Relaxed structures: La2PtGe3

In La2PtGe3, one La atom in 8 (next to 10 Ge and 2 Pt) was replaced by Ba, Sm or Lu. All runs used one cell of 24 atoms, in which the atoms and the lattice relaxed.

Ba substituting for La (next to 10 Ge and 2 Pt) in La2PtGe3 (Pmm2), 1 in 8, relaxed in r2SCAN:
{"group": "Fmm2", "cell": {"a": 8.841, "b": 17.481, "c": 14.747}, "sites": [["Ba", "4a", 0, 0, 0.0003], ["Ge", "8c", 0, 0.1226, 0.3302], ["Ge", "8c", 0, 0.1285, 0.8275], ["Ge", "16e", 0.2481, 0.1274, 0.4144], ["Ge", "16e", 0.2494, 0.1276, 0.5861], ["La", "4a", 0, 0, 0.501], ["La", "8b", 0.25, 0.25, 0.2475], ["La", "8c", 0, 0.2495, 0.9999], ["La", "8d", 0.2498, 0, 0.7482], ["Pt", "8c", 0, 0.1255, 0.6613], ["Pt", "8c", 0, 0.1295, 0.1644]]}

Ba substituting for La (next to 10 Ge and 2 Pt) in La2PtGe3 (Pmm2), 1 in 8, relaxed in PBEsol:
{"group": "Fmm2", "cell": {"a": 8.763, "b": 17.081, "c": 14.704}, "sites": [["Ba", "4a", 0, 0, 0.0008], ["Ge", "8c", 0, 0.1229, 0.3302], ["Ge", "8c", 0, 0.1279, 0.8281], ["Ge", "16e", 0.2481, 0.1273, 0.4147], ["Ge", "16e", 0.2492, 0.1279, 0.5856], ["La", "4a", 0, 0, 0.5011], ["La", "8b", 0.25, 0.25, 0.2473], ["La", "8c", 0, 0.2496, 0.9995], ["La", "8d", 0.2498, 0, 0.2475], ["Pt", "8c", 0, 0.1259, 0.662], ["Pt", "8c", 0, 0.1293, 0.1643]]}

Ba substituting for La (next to 10 Ge and 2 Pt) in La2PtGe3 (Pmm2), 1 in 8, relaxed in HSE06:
{"group": "Fmm2", "cell": {"a": 8.824, "b": 17.41, "c": 14.733}, "sites": [["Ba", "4a", 0, 0, 0.0004], ["Ge", "8c", 0, 0.1231, 0.3298], ["Ge", "8c", 0, 0.1283, 0.8273], ["Ge", "16e", 0.2484, 0.1271, 0.4147], ["Ge", "16e", 0.2493, 0.1277, 0.5863], ["La", "4a", 0, 0, 0.5004], ["La", "8b", 0.25, 0.25, 0.2477], ["La", "8c", 0, 0.2495, 0.9993], ["La", "8d", 0.2499, 0, 0.7485], ["Pt", "8c", 0, 0.1258, 0.6613], ["Pt", "8c", 0, 0.1291, 0.1641]]}

Lu substituting for La (next to 10 Ge and 2 Pt) in La2PtGe3 (Pmm2), 1 in 8, relaxed in r2SCAN:
{"group": "Fmm2", "cell": {"a": 8.856, "b": 17.059, "c": 14.551}, "sites": [["Ge", "8c", 0, 0.124, 0.8339], ["Ge", "8c", 0, 0.1289, 0.3272], ["Ge", "16e", 0.2488, 0.1206, 0.4147], ["Ge", "16e", 0.2491, 0.1272, 0.5849], ["La", "4a", 0, 0, 0.499], ["La", "8b", 0.25, 0.25, 0.2491], ["La", "8c", 0, 0.2497, 0.0018], ["La", "8d", 0.249, 0, 0.7479], ["Lu", "4a", 0, 0, 0.0018], ["Pt", "8c", 0, 0.1148, 0.1568], ["Pt", "8c", 0, 0.122, 0.6642]]}

Lu substituting for La (next to 10 Ge and 2 Pt) in La2PtGe3 (Pmm2), 1 in 8, relaxed in PBEsol:
{"group": "Fmm2", "cell": {"a": 8.781, "b": 16.674, "c": 14.523}, "sites": [["Ge", "8c", 0, 0.1255, 0.8337], ["Ge", "8c", 0, 0.1292, 0.3274], ["Ge", "16e", 0.2486, 0.1204, 0.415], ["Ge", "16e", 0.2493, 0.1279, 0.5847], ["La", "4a", 0, 0, 0.4984], ["La", "8b", 0.25, 0.25, 0.2486], ["La", "8c", 0, 0.2498, 0.0021], ["La", "8d", 0.2485, 0, 0.7478], ["Lu", "4a", 0, 0, 0.0003], ["Pt", "8c", 0, 0.1135, 0.1577], ["Pt", "8c", 0, 0.121, 0.6644]]}

Lu substituting for La (next to 10 Ge and 2 Pt) in La2PtGe3 (Pmm2), 1 in 8, relaxed in HSE06:
{"group": "Fmm2", "cell": {"a": 8.842, "b": 17.004, "c": 14.552}, "sites": [["Ge", "8c", 0, 0.1241, 0.8332], ["Ge", "8c", 0, 0.1284, 0.3272], ["Ge", "16e", 0.2487, 0.1214, 0.4148], ["Ge", "16e", 0.2489, 0.1267, 0.5853], ["La", "4a", 0, 0, 0.4985], ["La", "8b", 0.25, 0.25, 0.2491], ["La", "8c", 0, 0.2498, 0.0012], ["La", "8d", 0.2492, 0, 0.7483], ["Lu", "4a", 0, 0, 0.0015], ["Pt", "8c", 0, 0.1162, 0.1572], ["Pt", "8c", 0, 0.1224, 0.6641]]}
